Relaxed structures from a DFT study of the aqueous equilibrium [Hg(H2O)6]²⁺ + C2H2N3⁻ ⇌ [Hg(C2H3N3)(OH)(H2O)2]⁺ + 3 H2O; ligand, in any protonation state: 1,2,4-triazole

They can include metastable forms and fragments. Learned potentials proposed many of the starting structures.

A dissolved species (2 C, 4 H, 1 Hg, 3 N and 1 O atoms, charge +1, singlet), relaxed in B3LYP-D4 in a continuum of water:
11
pbc="F F F"
Hg -0.831 -1.22 1.33
C 0.961 1.084 0.33
N 0.024 0.123 0.035
C -0.21 0.24 -1.279
N 0.557 1.225 -1.725
N 1.3 1.769 -0.735
H 1.365 1.248 1.327
H -0.897 -0.353 -1.881
O -1.727 -2.452 2.595
H 0.621 1.574 -2.684
H -1.162 -3.237 2.688

A dissolved species (2 C, 6 H, 1 Hg, 3 N and 2 O atoms, charge +1, singlet), relaxed in B3LYP-D4 in a continuum of water:
14
pbc="F F F"
Hg 1.669 0.028 0.115
C -0.491 -2.041 0.931
N -0.194 -0.829 0.359
C -1.371 -0.31 -0.013
N -2.309 -1.185 0.327
N -1.781 -2.279 0.922
H 0.258 -2.717 1.339
H -1.536 0.647 -0.502
O 0.438 2.212 -0.959
O 3.551 0.671 -0.043
H -3.317 -1.096 0.186
H 0.731 2.983 -0.447
H 0.846 2.336 -1.831
H 3.508 1.58 -0.385

A dissolved species (2 C, 4 H, 1 Hg, 3 N and 1 O atoms, charge +1, singlet), relaxed in B3LYP-D4 in a continuum of water:
11
pbc="F F F"
Hg -1.131 0.803 1.686
C 1.735 -0.133 -1.09
N 0.694 -0.768 -1.703
C -0.388 -0.575 -0.934
N -0.004 0.151 0.105
N 1.331 0.435 0.018
H 2.751 -0.114 -1.482
H -1.391 -0.948 -1.131
O -2.234 1.509 3.171
H -2.088 0.932 3.94
H 0.724 -1.292 -2.581

A dissolved species (2 C, 4 H, 1 Hg, 3 N and 1 O atoms, charge +1, singlet), relaxed in B3LYP-D4 in a continuum of water:
11
pbc="F F F"
Hg 1.376 1.686 -0.195
C -1.13 -1.484 -0.893
N -1.351 -1.386 0.451
C -0.596 -0.372 0.897
N 0.056 0.119 -0.147
N -0.272 -0.574 -1.279
H -1.609 -2.222 -1.534
H -0.534 -0.021 1.925
O 2.585 3.251 -0.293
H 3.45 2.971 0.052
H -1.974 -1.968 1.015

A dissolved species (2 C, 6 H, 1 Hg, 3 N and 2 O atoms, charge +1, singlet), relaxed in B3LYP-D4 in a continuum of water:
14
pbc="F F F"
Hg 1.666 0.119 0.3
C -0.472 -2.069 0.799
N -0.191 -0.779 0.421
C -1.376 -0.221 0.143
N -2.303 -1.147 0.35
N -1.76 -2.315 0.762
H 0.286 -2.792 1.091
H -1.559 0.798 -0.191
O 0.514 2.239 -0.953
O 3.537 0.813 0.303
H -3.313 -1.048 0.232
H 1.221 2.873 -1.156
H 0.202 1.939 -1.821
H 3.548 1.59 -0.281

A dissolved species (2 C, 6 H, 1 Hg, 3 N and 2 O atoms, charge +1, singlet), relaxed in B3LYP-D4 in a continuum of water:
14
pbc="F F F"
Hg 1.675 0.013 0.079
C -0.487 -2.044 0.919
N -0.189 -0.838 0.335
C -1.366 -0.319 -0.037
N -2.305 -1.187 0.316
N -1.778 -2.277 0.917
H 0.261 -2.718 1.329
H -1.531 0.634 -0.536
O 0.458 2.194 -1.008
O 3.559 0.65 -0.085
H -3.314 -1.097 0.178
H 0.423 2.877 -0.32
H 1.076 2.549 -1.666
H 3.518 1.561 -0.421

A dissolved species with 12 outer waters (2 C, 30 H, 1 Hg, 3 N and 14 O atoms, charge +1, singlet), relaxed in B3LYP-D4 in a continuum of water:
50
pbc="F F F"
Hg 1.013 -0.808 -0.099
C -1.418 -2.753 -0.369
N -0.944 -1.525 -0.004
C -2.018 -0.844 0.426
N -3.074 -1.636 0.318
N -2.715 -2.841 -0.18
H -0.795 -3.553 -0.762
H -2.028 0.177 0.802
O 0.097 1.566 -1.207
O 2.937 -0.154 -0.176
H -4.086 -1.426 0.565
H 0.998 1.944 -1.374
H -0.378 1.6 -2.05
H 2.919 0.699 -0.674
O 4.275 -2.189 -1.297
H 3.863 -1.363 -0.92
H 4.586 -1.94 -2.18
O 3.064 3.515 1.169
H 3.169 2.662 1.65
H 2.223 3.897 1.5
O -6.778 -3.635 0.655
H -6.056 -4.133 0.193
H -7.534 -3.66 0.049
O 4.168 3.538 -3.297
H 3.684 3.617 -4.135
H 4.957 3.018 -3.522
O 3.27 0.956 2.246
H 4.046 0.636 2.731
H 3.265 0.475 1.373
O 0.583 0.145 2.517
H 1.512 0.451 2.588
H 0.088 0.919 2.154
O -4.636 -4.894 -0.497
H -4.742 -5.061 -1.446
H -3.935 -4.2 -0.435
O -5.659 -1.179 0.96
H -6.132 -2.044 0.831
H -6.086 -0.56 0.348
O -0.79 2.227 1.326
H -0.525 2.068 0.392
H -0.355 3.07 1.576
O 2.666 2.373 -1.279
H 3.199 2.789 -1.994
H 2.834 2.887 -0.448
O 1.745 -3.296 -1.217
H 2.68 -3.001 -1.34
H 1.36 -3.28 -2.106
O 0.597 4.569 2.05
H 0.556 4.79 2.995
H 0.329 5.383 1.593

A dissolved species with 12 outer waters (2 C, 28 H, 1 Hg, 3 N and 13 O atoms, charge +1, singlet), relaxed in B3LYP-D4 in a continuum of water:
47
pbc="F F F"
Hg -0.698 -0.273 1.468
C -0.198 2.385 -0.095
N -0.354 1.028 -0.117
C -0.054 0.654 -1.37
N 0.255 1.744 -2.055
N 0.176 2.842 -1.27
H -0.363 3.004 0.784
H -0.051 -0.359 -1.763
O -1.047 -1.388 3.126
H 0.61 1.802 -3.046
H -0.171 -1.712 3.431
O 3.055 0.211 -0.379
H 2.735 1.096 -0.146
H 3.034 0.184 -1.367
O 1.369 -1.729 0.669
H 1.653 -1.99 1.57
H 2.012 -1.053 0.347
O 3.052 -0.01 -3.131
H 2.569 0.655 -3.673
H 3.949 -0.032 -3.496
O -2.019 -3.655 2.036
H -1.726 -2.836 2.523
H -2.787 -3.987 2.525
O -3.376 -0.453 4.11
H -3.808 -1.132 4.65
H -2.488 -0.828 3.881
O 0.354 -4.977 2.546
H -0.546 -4.614 2.362
H 0.221 -5.655 3.225
O 1.002 5.329 -2.348
H 0.656 4.502 -1.935
H 0.216 5.859 -2.55
O 2.323 4.401 -4.56
H 1.832 4.805 -3.799
H 2.051 4.909 -5.34
O 1.476 -2.614 3.339
H 2.166 -2.705 4.012
H 1.156 -3.532 3.147
O -2.634 -1.614 0.116
H -2.522 -2.44 0.631
H -3.357 -1.133 0.587
O 1.474 1.854 -4.477
H 1.791 2.792 -4.598
H 1.001 1.616 -5.289
O -4.468 -0.168 1.593
H -4.144 -0.282 2.522
H -5.378 -0.501 1.6

A dissolved species with 12 outer waters (2 C, 32 H, 1 Hg, 3 N and 15 O atoms, charge +1, singlet), relaxed in B3LYP-D4 in a continuum of water:
53
pbc="F F F"
Hg -0.965 0.349 1.609
C -1.712 2.048 -0.913
N -0.789 1.721 0.038
C 0.307 2.428 -0.274
N 0.042 3.138 -1.361
N -1.225 2.912 -1.776
H -2.721 1.643 -0.949
H 1.252 2.425 0.266
O 0.646 -1.125 0.034
O -1.067 -0.735 3.31
O -2.865 -0.799 0.122
H 0.674 3.812 -1.884
H 0.594 -2.037 0.409
H 0.118 -1.154 -0.794
H -0.149 -0.707 3.683
H -3.013 -1.727 0.427
H -2.366 -0.919 -0.713
O -1.437 -3.31 2.955
H -1.332 -2.324 3.131
H -1.523 -3.738 3.819
O 1.575 4.906 -2.712
H 0.993 5.293 -3.419
H 2.307 4.482 -3.185
O -0.985 -4.08 -1.02
H -0.275 -4.037 -0.341
H -0.852 -4.916 -1.492
O -0.168 5.939 -4.522
H 0.098 5.812 -5.445
H -0.963 5.361 -4.398
O 2.857 -2.502 2.451
H 3.678 -2.95 2.706
H 3.122 -1.792 1.819
O 3.096 -0.355 0.724
H 2.232 -0.589 0.294
H 3.742 -0.25 0.01
O -1.159 -1.523 -2.011
H -1.122 -2.496 -1.851
H -1.095 -1.399 -2.969
O 2.267 1.526 2.554
H 2.988 2.097 2.856
H 2.664 0.955 1.855
O 0.645 -3.635 1.203
H -0.053 -3.588 1.9
H 1.485 -3.393 1.655
O -2.315 4.331 -3.967
H -2.522 3.698 -4.671
H -1.97 3.782 -3.22
O -3.102 -3.479 0.78
H -2.582 -3.497 1.618
H -2.464 -3.792 0.104
O 1.561 -0.636 4.174
H 2.016 -1.353 3.683
H 1.832 0.182 3.696
